Relaxed structures from a DFT study of Co substituting for Si at the coincidence interface of B20 CoSi(001) with O-terminated α-quartz SiO2(0001)

They can include metastable forms and reference structures, such as a clean host or a free molecule. Learned potentials proposed many of the starting structures, and made any amorphous part.

A slab (Co81O84Si116, net moment 18.7 μB), relaxed in r2SCAN with the first 53 atoms held:
281
Lattice="8.7644 0 0 -4.3822 17.5288 0 0 0 35.24" pbc="T T F"
Si 1.779 1.91 15.223
Si 1.935 6.838 15.227
Si 5.923 9.866 15.174
Si 1.665 12.05 15.224
Si -2.712 14.77 15.237
Si 5.79 0.029 15.268
Si 5.902 5.007 15.296
O 5.599 11.293 15.894
O 2.257 5.487 15.989
O 2.32 0.68 16.086
O -2.026 13.551 16.119
O 5.605 1.396 16.151
O 0.958 2.953 16.174
O -3.425 15.816 16.23
O 1.158 16.252 16.186
O 5.63 6.295 16.271
O 6.083 8.739 16.335
O 1.351 13.187 16.349
O 1.503 8 16.36
O 1.635 10.843 16.373
O 6.093 3.86 16.478
Si -2.283 12.115 17.011
Si 5.41 2.585 17.376
Si 5.689 7.503 17.513
Co 2.191 9.478 17.699
Si 1.246 11.928 17.727
Si 1.324 3.064 17.773
Si 1.353 16.142 17.834
Si -3.097 16.15 17.826
Co 2.169 0.791 17.932
Co 6.529 5.221 17.875
Co 2.159 5.287 17.875
Si 1.224 7.343 17.906
Co -2.199 9.685 18.043
Co 2.145 14.01 18.05
Co 6.538 0.801 18.093
Co -2.212 14.024 18.121
Si -0.047 0.686 18.599
Si -0.047 5.081 18.567
Si -0.059 9.455 18.641
Si 4.325 13.792 18.649
Co 3.506 2.916 18.703
Si 4.292 5.077 18.677
Si 4.324 9.534 18.676
Co -0.844 11.763 18.687
Si 4.316 0.619 18.761
Co 7.871 2.94 18.836
Co -0.959 7.318 18.767
Co 3.523 7.393 18.766
Si -0.055 13.936 18.759
Co 3.342 11.687 18.855
Co -0.933 16.084 18.909
Co 3.48 16.097 18.883
O 3.845 3.488 6.538
O -0.759 5.769 6.504
O 3.689 8.127 6.61
O -0.451 11.112 6.557
O -0.421 16.076 6.575
O 7.139 1.264 6.731
O 3.515 12.85 6.784
O 6.396 2.263 7.751
O 1.088 4.448 7.753
O 1.148 9.533 7.79
O 1.084 14.442 7.926
O 2.405 15.055 7.936
O 2.388 5.027 8.035
Si -0.183 5.532 7.993
Si 3.532 3.784 8.1
Si 3.531 8.799 8.071
O 2.455 10.097 8.081
Si -0.075 10.658 8.058
Si 3.466 13.757 8.115
Si -0.101 15.623 8.087
Si 7.649 1.362 8.268
O 4.853 14.471 8.534
O 0.299 1.999 8.615
O 4.865 9.468 8.676
O 0.43 6.814 8.755
O -1.314 9.951 8.805
O -1.334 14.917 8.846
O 2.893 2.533 8.914
O 4.759 4.417 8.934
O 7.416 4.907 8.925
O 0.467 11.816 9.04
O 0.448 16.807 9.043
O 3.003 7.64 9.073
O 7.361 0.18 9.313
O 2.984 12.824 9.346
Si 6.142 9.565 9.649
Si -2.714 14.598 9.604
Si 1.508 2.2 9.672
Si 6.116 4.526 9.796
Si 1.614 7.199 9.771
Si 1.657 12.227 10.037
Si 1.663 17.111 10.049
O 6.434 8.153 10.387
O -2.514 13.223 10.434
O 1.642 0.842 10.514
O 6.43 3.108 10.526
O 1.103 8.459 10.646
O 1.17 3.411 10.688
O -3.091 15.756 10.664
O 1.9 5.975 10.785
O 5.812 10.655 10.804
O 2.12 15.774 10.827
O 5.869 5.641 10.949
O 2.116 10.937 10.896
O 5.529 0.691 11.113
O 1.068 13.341 11.062
Si -2.837 12.09 11.519
Si -2.984 17.124 11.494
Si 1.472 4.676 11.626
Si 6.085 7.115 11.561
Si 1.506 9.65 11.633
Si 5.979 2.115 11.723
Si 1.544 14.667 11.845
O 4.733 7.598 12.311
O 4.552 12.429 12.31
O 0.102 4.941 12.45
O 0.129 10.049 12.372
O 4.408 17.281 12.363
O 4.731 2.75 12.514
O -1.693 17.082 12.464
O 2.692 4.416 12.649
O -1.656 12.009 12.643
O 0.273 15.273 12.62
O 7.236 1.895 12.722
O -1.485 7.053 12.669
O 2.619 9.187 12.701
O 2.719 14.289 12.893
Si 8.18 0.795 13.449
Si 3.839 8.402 13.372
Si -0.637 11.011 13.387
Si -0.65 16.326 13.415
Si 3.779 3.596 13.49
Si -0.538 6.01 13.468
Si 3.832 13.283 13.467
O 0.699 1.521 14.087
O 0.284 17.456 14.109
O 0.655 6.791 14.222
O 4.75 9.492 14.163
O 0.442 11.906 14.204
O 4.721 4.652 14.303
O 4.941 14.137 14.267
O -1.427 10.051 14.434
O 3.053 2.633 14.54
O 3.241 7.379 14.456
O 3.068 12.245 14.478
O -1.494 15.452 14.476
O 7.267 0.054 14.585
O 7.304 5.21 14.551
Co 1.253 2.034 20.025
Si 6.477 4.248 20.011
Si 2.146 4.279 20.018
Co 5.62 6.393 20.033
Si 2.135 8.648 20.031
Co 1.222 10.756 19.991
Co 5.622 2.051 20.088
Co 1.259 6.412 20.052
Si 6.483 8.625 20.066
Co 5.621 10.802 20.117
Si -2.292 12.981 20.087
Si 2.112 13.036 20.116
Co -3.168 15.173 20.132
Si -2.278 17.416 20.118
Si 2.132 17.416 20.126
Co 1.236 15.181 20.174
Si 3.477 2.075 20.886
Si 7.876 2.073 20.904
Co 4.372 4.193 20.95
Si -0.891 6.435 20.856
Si 3.489 6.445 20.874
Si -0.915 10.824 20.852
Si 3.486 10.822 20.915
Co 0.023 4.192 20.96
Co 0.001 8.588 20.971
Co 4.393 8.58 20.979
Co 0.007 12.934 21.02
Co 4.363 12.956 21.032
Si -0.912 15.214 20.969
Si 3.487 15.21 20.95
Co 0.011 17.354 21.042
Co 4.379 17.356 21.033
Co 2.179 5.117 22.225
Co 6.561 5.113 22.186
Co -2.199 9.514 22.235
Co 2.179 9.514 22.216
Co -2.205 13.869 22.249
Co 2.167 0.76 22.258
Co 6.57 0.758 22.265
Si 1.309 2.888 22.298
Si 5.669 2.89 22.296
Si 1.308 7.248 22.268
Si 5.691 7.243 22.275
Si 1.302 11.626 22.319
Si 5.691 11.643 22.324
Co 2.193 13.885 22.283
Si -3.093 16.023 22.349
Si 1.299 16.036 22.374
Co 7.794 2.952 23.149
Si -0.073 5.083 23.082
Si 4.313 5.066 23.093
Co -0.942 7.316 23.121
Co 3.448 7.296 23.127
Si 4.316 9.449 23.118
Si -0.077 9.46 23.113
Si -0.067 13.853 23.139
Si -0.08 0.696 23.164
Si 4.278 0.693 23.179
Co 3.44 2.928 23.183
Co -0.95 11.696 23.182
Co 3.422 11.706 23.192
Si 4.326 13.833 23.176
Co -0.967 16.104 23.184
Co 3.424 16.075 23.205
Co 1.245 2.015 24.446
Co 5.609 2.013 24.419
Co 1.244 6.379 24.411
Co 5.625 6.378 24.416
Co 1.282 10.716 24.43
Co 5.651 10.751 24.444
Si 2.125 4.254 24.487
Si 6.505 4.261 24.522
Si 2.152 8.588 24.462
Si 6.543 8.62 24.514
Co 1.304 15.138 24.477
Co -3.149 15.151 24.492
Si -2.235 13.002 24.584
Si 2.146 12.963 24.64
Si -2.287 17.37 24.603
Si 2.106 17.396 24.608
Si -0.923 15.159 25.21
Si 7.861 2.116 25.297
Co -0.015 4.255 25.335
Si -0.883 6.468 25.286
Si 3.511 6.457 25.309
Co 0.025 8.583 25.308
Co 4.408 8.565 25.314
Co -0.032 13.04 25.318
Si 3.485 2.072 25.358
Co 4.372 4.222 25.359
Si 3.515 10.812 25.365
Co 4.415 12.936 25.399
Si 3.53 15.116 25.412
Co 4.295 17.386 25.361
Si -0.764 10.871 25.453
Co -0.02 17.354 25.475
Co 2.152 5.176 26.585
Co 6.545 5.199 26.611
Co 2.241 9.405 26.568
Co -2.161 9.54 26.59
Co 2.151 0.74 26.691
Co 6.489 1.033 26.669
Si 1.27 2.847 26.66
Co 2.17 13.72 26.847
Co -2.195 13.916 26.783
Co 2.218 16.294 26.792
Si 1.276 7.294 26.86
Si 5.664 7.322 26.912
Co 1.145 11.481 26.868
Si 5.742 11.619 26.943
Si 5.639 3.101 27.024
Co 0.231 15.153 27.097
Co -3.905 16.005 27.329
Co -0.912 7.389 27.417
Si -1.63 16.249 27.409
Si -0.13 0.793 27.455
Si 4.357 0.931 27.514
Co 7.941 3.04 27.521
Co 3.371 3.052 27.508
Si 4.31 5.183 27.523
Si -0.075 5.254 27.528
Co 3.487 7.344 27.468
Si -0.03 9.492 27.53
Si 4.398 9.46 27.516
Co 3.491 11.571 27.496
Si -0.252 13.03 27.611
Si 4.433 13.634 27.633
Si 2.874 15.207 28.608
Si 1.546 3.959 28.735
Si 1.999 10.346 28.748

A slab (Co82O84Si115, net moment 20.5 μB), relaxed in r2SCAN with the first 53 atoms held:
281
Lattice="8.7644 0 0 -4.3822 17.5288 0 0 0 35.24" pbc="T T F"
Si 1.779 1.91 15.223
Si 1.935 6.838 15.227
Si 5.923 9.866 15.174
Si 1.665 12.05 15.224
Si -2.712 14.77 15.237
Si 5.79 0.029 15.268
Si 5.902 5.007 15.296
O 5.599 11.293 15.894
O 2.257 5.487 15.989
O 2.32 0.68 16.086
O -2.026 13.551 16.119
O 5.605 1.396 16.151
O 0.958 2.953 16.174
O -3.425 15.816 16.23
O 1.158 16.252 16.186
O 5.63 6.295 16.271
O 6.083 8.739 16.335
O 1.351 13.187 16.349
O 1.503 8 16.36
O 1.635 10.843 16.373
O 6.093 3.86 16.478
Si -2.283 12.115 17.011
Si 5.41 2.585 17.376
Si 5.689 7.503 17.513
Co 2.191 9.478 17.699
Si 1.246 11.928 17.727
Si 1.324 3.064 17.773
Si 1.353 16.142 17.834
Si -3.097 16.15 17.826
Co 2.169 0.791 17.932
Co 6.529 5.221 17.875
Co 2.159 5.287 17.875
Si 1.224 7.343 17.906
Co -2.199 9.685 18.043
Co 2.145 14.01 18.05
Co 6.538 0.801 18.093
Co -2.212 14.024 18.121
Si -0.047 0.686 18.599
Si -0.047 5.081 18.567
Si -0.059 9.455 18.641
Si 4.325 13.792 18.649
Co 3.506 2.916 18.703
Si 4.292 5.077 18.677
Si 4.324 9.534 18.676
Co -0.844 11.763 18.687
Si 4.316 0.619 18.761
Co 7.871 2.94 18.836
Co -0.959 7.318 18.767
Co 3.523 7.393 18.766
Si -0.055 13.936 18.759
Co 3.342 11.687 18.855
Co -0.933 16.084 18.909
Co 3.48 16.097 18.883
O 3.711 3.61 6.496
O -0.179 15.759 6.481
O 7.162 1.224 6.723
O 0.026 10.092 6.698
Co 0.949 8.466 6.783
O 2.73 8.542 6.843
O -0.105 6.94 6.937
O 3.844 11.855 7.657
O 2.521 14.485 7.655
O 6.362 2.143 7.76
O 0.956 4.599 7.919
O 2.306 5.155 7.918
O 1.139 14.126 7.974
Si 0.04 15.398 8.047
Si 3.447 3.915 8.06
O 2.779 10.932 8.11
Si -0.111 5.898 8.16
Si 7.663 1.304 8.268
Si 3.11 9.2 8.318
Si 0.03 10.388 8.291
Si 3.539 13.332 8.369
O 4.932 14.137 8.522
O 0.264 2.016 8.639
O 7.29 5.124 8.643
O 4.747 9.421 8.576
O 1.22 9.3 8.687
O -1.273 14.801 8.783
O 2.826 2.676 8.907
O 4.72 4.5 8.854
O -1.436 10.021 8.855
O 0.549 16.67 8.906
O 0.39 11.79 9.063
O 7.415 0.063 9.264
O 0.427 6.715 9.434
O 3.037 7.876 9.379
Si 5.971 9.601 9.59
Si -2.65 14.519 9.576
Si 1.479 2.26 9.683
Si 6.109 4.65 9.658
O 2.866 12.977 9.777
Si 1.676 17.061 9.992
Si 1.801 7.178 10.132
Si 1.512 12.175 10.163
O 6.434 3.216 10.415
O 6.343 8.25 10.417
O 1.686 0.876 10.482
O -3.083 15.804 10.472
O -2.428 13.278 10.582
O 5.619 10.725 10.731
O 1.104 3.405 10.754
O 2.024 15.72 10.821
O 5.546 0.748 10.943
O 5.884 5.711 10.871
O 2.307 5.813 10.867
O 1.995 10.824 10.923
O 0.87 13.249 11.222
O 1.281 8.158 11.305
Si -2.969 17.119 11.404
Si 6.003 7.173 11.541
Si -2.89 12.078 11.542
Si 6.002 2.173 11.591
Si 1.521 4.662 11.668
Si 1.501 9.624 11.866
Si 1.474 14.61 11.866
O 4.604 7.626 12.26
O 4.505 12.448 12.32
O 4.437 17.281 12.309
O 0.125 5.119 12.363
O 0.063 10.042 12.444
O -1.693 17.027 12.398
O 4.763 2.759 12.46
O 7.265 1.889 12.584
O -1.612 7.094 12.716
O -1.762 11.923 12.711
O 0.264 15.271 12.68
O 2.579 4.257 12.812
O 2.684 14.283 12.895
O 2.638 9.463 13.004
Si 8.187 0.809 13.379
Si -0.574 6.082 13.445
Si 3.814 8.441 13.393
Si -0.667 16.339 13.418
Si 3.804 3.521 13.511
Si -0.67 11.019 13.452
Si 3.811 13.3 13.477
O 0.692 1.528 14.077
O 4.839 9.455 14.126
O 0.259 17.469 14.125
O 0.433 11.944 14.211
O 4.721 4.608 14.317
O 0.617 6.816 14.266
O 4.929 14.155 14.27
O 7.244 0.093 14.525
O 7.296 5.215 14.526
O 3.238 7.377 14.456
O 3.076 12.265 14.512
O -1.511 15.485 14.494
O 3.133 2.537 14.59
O -1.374 10.069 14.56
Co 1.252 2.032 20.024
Si 6.478 4.247 20.008
Si 2.145 4.279 20.016
Co 5.62 6.395 20.031
Si 2.135 8.649 20.03
Co 1.222 10.749 19.996
Co 5.622 2.049 20.086
Co 1.258 6.415 20.05
Si 6.481 8.627 20.066
Co 5.624 10.804 20.124
Si -2.286 12.988 20.099
Si 2.109 13.036 20.116
Co -3.167 15.179 20.124
Si -2.28 17.412 20.118
Si 2.13 17.413 20.126
Co 1.239 15.189 20.172
Si 3.477 2.072 20.883
Si 7.875 2.069 20.901
Co 4.375 4.194 20.944
Si -0.889 6.438 20.854
Si 3.49 6.448 20.872
Si -0.911 10.833 20.866
Si 3.486 10.826 20.916
Si 3.489 15.205 20.95
Co 0.022 4.188 20.96
Co 0.003 8.591 20.977
Co 4.386 8.583 20.98
Co 0.01 12.943 21.004
Co 4.362 12.951 21.039
Si -0.915 15.203 20.97
Co 0.01 17.35 21.044
Co 4.376 17.354 21.035
Co 2.182 5.115 22.214
Co 6.564 5.117 22.177
Co -2.195 9.5 22.23
Co 2.175 9.522 22.212
Co 2.164 0.756 22.254
Co 6.572 0.758 22.27
Si 1.306 2.879 22.295
Si 5.668 2.888 22.289
Si 1.313 7.255 22.263
Si 5.695 7.251 22.27
Si 1.286 11.63 22.326
Si 5.702 11.644 22.34
Co -2.214 13.877 22.274
Co 2.193 13.88 22.284
Si -3.091 16.021 22.345
Si 1.296 16.029 22.375
Si -0.07 5.087 23.071
Si 4.314 5.07 23.084
Co -0.934 7.33 23.129
Co 3.442 7.309 23.125
Si -0.081 9.468 23.131
Si 4.317 9.45 23.122
Si -0.074 13.835 23.137
Si -0.074 0.692 23.169
Si 4.272 0.688 23.177
Co 3.444 2.917 23.158
Co 7.792 2.952 23.15
Co -0.934 11.68 23.203
Co 3.418 11.698 23.193
Si 4.327 13.831 23.178
Co -0.969 16.104 23.191
Co 3.418 16.075 23.214
Co 5.603 2.008 24.412
Si 2.118 4.232 24.442
Co 1.245 6.389 24.39
Co 5.638 6.388 24.402
Co 1.293 10.709 24.432
Co 1.234 2.02 24.454
Si 6.507 4.264 24.507
Si 2.147 8.603 24.481
Si 6.529 8.622 24.507
Co 5.626 10.753 24.456
Co 1.289 15.117 24.479
Co -3.148 15.162 24.49
Si -2.235 12.992 24.579
Si 2.147 12.955 24.623
Si -2.288 17.387 24.626
Si 2.1 17.389 24.612
Si -0.927 15.156 25.21
Si 3.468 2.097 25.349
Si 7.869 2.116 25.298
Co 4.377 4.218 25.316
Co -0.008 4.251 25.315
Si -0.87 6.458 25.274
Si 3.52 6.456 25.288
Co 4.394 8.556 25.326
Co -0.018 13.021 25.349
Co 0 8.62 25.39
Si 3.495 10.795 25.38
Co 4.414 12.938 25.39
Si 3.536 15.121 25.415
Co 4.3 17.396 25.377
Si -0.773 10.839 25.454
Co -0.035 17.36 25.474
Co 2.169 5.156 26.489
Co 6.559 5.187 26.592
Co 2.224 9.394 26.645
Co -2.206 9.496 26.608
Co 2.151 0.821 26.718
Co 6.478 1.014 26.653
Si 1.276 7.254 26.807
Co 2.163 13.733 26.806
Co -2.208 13.95 26.765
Co 2.203 16.283 26.795
Si 1.242 2.969 26.866
Si 5.636 7.288 26.884
Co 1.146 11.445 26.899
Si 5.751 11.644 26.929
Si 5.626 3.079 26.971
Co 0.215 15.147 27.1
Co -3.917 16.048 27.344
Co 7.849 3.057 27.446
Co -0.92 7.376 27.376
Si -1.629 16.299 27.385
Si -0.125 0.868 27.452
Si 4.357 0.935 27.515
Co 3.404 3.099 27.502
Si 4.394 5.177 27.475
Co 3.432 7.26 27.477
Si 4.385 9.419 27.539
Co 3.524 11.594 27.489
Si -0.033 5.17 27.568
Si -0.301 13.029 27.632
Si 4.429 13.658 27.629
Si 2.851 15.191 28.617
Si 2.389 5.567 28.77
Si 2.23 10.329 28.761

A slab (Co81O84Si116, net moment 16.5 μB), relaxed in r2SCAN with the first 53 atoms held:
281
Lattice="8.7644 0 0 -4.3822 17.5288 0 0 0 35.24" pbc="T T F"
Si 1.779 1.91 15.223
Si 1.935 6.838 15.227
Si 5.923 9.866 15.174
Si 1.665 12.05 15.224
Si -2.712 14.77 15.237
Si 5.79 0.029 15.268
Si 5.902 5.007 15.296
O 5.599 11.293 15.894
O 2.257 5.487 15.989
O 2.32 0.68 16.086
O -2.026 13.551 16.119
O 5.605 1.396 16.151
O 0.958 2.953 16.174
O -3.425 15.816 16.23
O 1.158 16.252 16.186
O 5.63 6.295 16.271
O 6.083 8.739 16.335
O 1.351 13.187 16.349
O 1.503 8 16.36
O 1.635 10.843 16.373
O 6.093 3.86 16.478
Si -2.283 12.115 17.011
Si 5.41 2.585 17.376
Si 5.689 7.503 17.513
Co 2.191 9.478 17.699
Si 1.246 11.928 17.727
Si 1.324 3.064 17.773
Si 1.353 16.142 17.834
Si -3.097 16.15 17.826
Co 2.169 0.791 17.932
Co 6.529 5.221 17.875
Co 2.159 5.287 17.875
Si 1.224 7.343 17.906
Co -2.199 9.685 18.043
Co 2.145 14.01 18.05
Co 6.538 0.801 18.093
Co -2.212 14.024 18.121
Si -0.047 0.686 18.599
Si -0.047 5.081 18.567
Si -0.059 9.455 18.641
Si 4.325 13.792 18.649
Co 3.506 2.916 18.703
Si 4.292 5.077 18.677
Si 4.324 9.534 18.676
Co -0.844 11.763 18.687
Si 4.316 0.619 18.761
Co 7.871 2.94 18.836
Co -0.959 7.318 18.767
Co 3.523 7.393 18.766
Si -0.055 13.936 18.759
Co 3.342 11.687 18.855
Co -0.933 16.084 18.909
Co 3.48 16.097 18.883
O 3.918 3.442 6.533
O -0.189 15.854 6.497
O -0.597 6.076 6.583
O 3.305 8.805 6.609
O -0.148 10.96 6.673
O 7.174 1.178 6.766
O 3.979 12.03 7.633
O 2.456 14.53 7.64
O 6.4 2.139 7.793
O 2.369 4.983 7.824
O 2.892 11.141 7.913
O 1.092 14.133 8.004
Si 0.021 15.424 8.05
Si 3.549 3.794 8.067
O 1.06 4.391 8.053
Si -0.127 5.583 8.072
Si 3.13 9.336 8.172
O 1.383 9.507 8.226
Si 0.088 10.48 8.222
Si 7.68 1.273 8.306
Si 3.524 13.461 8.374
O 4.889 14.292 8.545
O 4.745 9.569 8.63
O 0.304 1.946 8.662
O -1.334 9.865 8.723
O 0.463 6.877 8.799
O -1.293 14.83 8.777
O 2.895 2.589 8.937
O 4.777 4.438 8.892
O 7.43 4.876 8.878
O 0.543 16.681 8.922
O 2.983 7.967 9.188
O 0.37 11.739 9.243
O 7.405 0.061 9.33
Si 6.059 9.584 9.541
Si -2.659 14.567 9.587
Si 1.517 2.239 9.697
Si 6.127 4.529 9.767
Si 1.671 7.288 9.804
O 2.861 13.011 9.76
Si 1.664 17.03 10.026
Si 1.548 12.184 10.234
O 6.329 8.184 10.342
O 1.701 0.888 10.55
O 6.405 3.096 10.498
O -2.455 13.291 10.547
O -3.063 15.822 10.521
O 1.154 3.408 10.747
O 2.025 5.938 10.658
O 5.844 10.703 10.723
O 2.027 15.669 10.81
O 5.908 5.646 10.922
O 1.019 8.318 10.878
O 2.12 10.83 10.927
O 5.511 0.654 11.036
O 0.918 13.222 11.324
Si 6.057 7.141 11.519
Si -2.828 12.078 11.527
Si -2.959 17.127 11.454
Si 1.517 4.728 11.587
Si 5.96 2.079 11.675
Si 1.481 9.586 11.725
Si 1.513 14.606 11.914
O 4.697 7.564 12.306
O 4.547 12.391 12.313
O 4.436 17.256 12.342
O 0.148 5.064 12.394
O 0.119 10.068 12.426
O -1.68 17.023 12.435
O 4.723 2.711 12.494
O 2.718 4.447 12.637
O 7.226 1.836 12.664
O -1.518 7.1 12.65
O -1.702 11.981 12.701
O 0.318 15.286 12.733
O 2.597 9.185 12.814
O 2.757 14.29 12.897
Si 8.184 0.768 13.422
Si -0.55 6.068 13.439
Si 3.845 8.376 13.389
Si -0.649 11.023 13.431
Si -0.65 16.34 13.446
Si 3.783 3.586 13.466
Si 3.849 13.26 13.464
O 0.681 1.501 14.1
O 0.255 17.497 14.135
O 0.641 6.821 14.241
O 4.778 9.472 14.15
O 0.422 11.937 14.234
O 4.729 4.615 14.308
O 4.96 14.118 14.264
O 3.035 2.631 14.514
O 7.291 5.238 14.519
O 3.27 7.353 14.491
O -1.402 10.052 14.494
O 3.07 12.238 14.484
O -1.498 15.482 14.511
O 7.256 0.038 14.562
Co 1.252 2.031 20.023
Si 6.478 4.247 20.008
Si 2.145 4.278 20.016
Co 1.26 6.413 20.048
Co 5.623 6.395 20.03
Si 2.136 8.65 20.03
Co 1.223 10.751 19.996
Co 5.622 2.048 20.087
Si 6.484 8.629 20.068
Co 5.624 10.806 20.121
Si -2.287 12.99 20.1
Si 2.11 13.036 20.117
Co -3.168 15.179 20.124
Si -2.28 17.411 20.118
Si 2.13 17.412 20.126
Co 1.238 15.189 20.172
Si 3.477 2.071 20.883
Si 7.875 2.069 20.901
Co 4.374 4.193 20.944
Si -0.886 6.439 20.855
Si 3.491 6.446 20.868
Si -0.911 10.832 20.865
Si 3.487 10.826 20.917
Co 0.022 4.186 20.963
Co 0.007 8.592 20.97
Co 4.386 8.583 20.979
Co 0.009 12.945 21.004
Co 4.361 12.95 21.041
Si -0.917 15.204 20.971
Si 3.488 15.205 20.95
Co 0.009 17.35 21.045
Co 4.375 17.355 21.035
Co 2.187 5.117 22.218
Co 6.566 5.114 22.177
Co -2.204 9.503 22.231
Co 2.18 9.522 22.217
Co 2.163 0.756 22.254
Co 6.572 0.758 22.27
Si 1.308 2.879 22.298
Si 5.669 2.887 22.289
Si 1.312 7.252 22.257
Si 5.7 7.252 22.266
Si 1.288 11.631 22.323
Si 5.701 11.645 22.342
Co -2.219 13.879 22.275
Co 2.192 13.882 22.285
Si -3.095 16.021 22.348
Si 1.296 16.031 22.375
Si -0.073 5.084 23.074
Si 4.316 5.064 23.084
Co -0.936 7.319 23.124
Co 3.449 7.305 23.123
Si -0.083 9.466 23.114
Si 4.325 9.456 23.121
Si -0.077 13.841 23.137
Si -0.074 0.692 23.171
Si 4.271 0.688 23.18
Co 3.444 2.917 23.162
Co 7.793 2.949 23.151
Co -0.932 11.678 23.193
Co 3.416 11.703 23.198
Si 4.323 13.833 23.181
Co -0.974 16.108 23.191
Co 3.421 16.077 23.213
Co 5.606 2.008 24.414
Co 1.25 6.376 24.381
Co 5.634 6.383 24.395
Co 1.289 10.708 24.436
Co 1.235 2.019 24.457
Si 2.122 4.23 24.454
Si 6.512 4.264 24.507
Si 2.151 8.586 24.463
Si 6.538 8.626 24.51
Co 5.634 10.758 24.471
Co 1.293 15.131 24.476
Co -3.155 15.158 24.5
Si -2.242 12.994 24.577
Si 2.139 12.959 24.644
Si -2.29 17.385 24.63
Si 2.1 17.389 24.613
Si -0.933 15.154 25.207
Si 7.871 2.118 25.303
Co -0.005 4.248 25.319
Co 4.384 4.219 25.322
Si -0.859 6.458 25.294
Si 3.523 6.453 25.288
Co 4.4 8.549 25.315
Co 0.026 8.574 25.313
Co -0.036 13.036 25.326
Si 3.471 2.096 25.351
Si 3.504 10.803 25.374
Si -0.779 10.858 25.442
Co 4.404 12.935 25.406
Si 3.523 15.116 25.419
Co 4.299 17.395 25.381
Co -0.035 17.359 25.477
Co 2.165 5.169 26.5
Co 6.561 5.195 26.588
Co 2.23 9.384 26.59
Co -2.174 9.52 26.608
Co 2.153 0.822 26.72
Co 6.483 1.013 26.657
Co -2.21 13.919 26.781
Co 2.197 16.279 26.796
Si 1.245 2.974 26.87
Si 1.267 7.274 26.873
Si 5.663 7.304 26.874
Co 1.133 11.47 26.864
Si 5.728 11.608 26.936
Co 2.158 13.717 26.851
Si 5.632 3.082 26.981
Co 0.21 15.149 27.093
Co -3.915 16.039 27.339
Co -0.91 7.354 27.435
Si -1.632 16.295 27.384
Si -0.119 0.869 27.456
Si 4.359 0.938 27.517
Co 3.409 3.103 27.503
Co 7.853 3.061 27.455
Si 4.401 5.187 27.474
Co 3.45 7.267 27.461
Si 4.375 9.419 27.521
Si -0.046 9.474 27.54
Co 3.481 11.551 27.506
Si -0.035 5.179 27.574
Si -0.268 13.024 27.61
Si 4.425 13.628 27.636
Si 2.88 15.208 28.612
Si 2.402 5.605 28.777
Si 1.961 10.364 28.759
